Relaxed crystal structures

BaNiO3 (Pnma), no spin, relaxed in PBE:
{"group": "Pnma", "cell": {"a": 4.916, "b": 5.708, "c": 9.828}, "sites": [["Ba", "4c", 0.2476, 0.25, 0.0838], ["Ni", "4c", 0.0775, 0.25, 0.7499], ["O", "4c", 0.3293, 0.25, 0.6034], ["O", "8d", 0.1712, 0.5314, 0.3234]]}

Ba2BiScO6 (R-3), no spin, relaxed in PBE:
{"group": "R-3", "cell": {"a": 5.985, "c": 14.624}, "sites": [["Ba", "6c", 0, 0, 0.25], ["Sc", "3b", 0, 0, 0.5], ["Bi", "3a", 0, 0, 0], ["O", "18f", 0.1923, 0.3342, 0.0836]]}
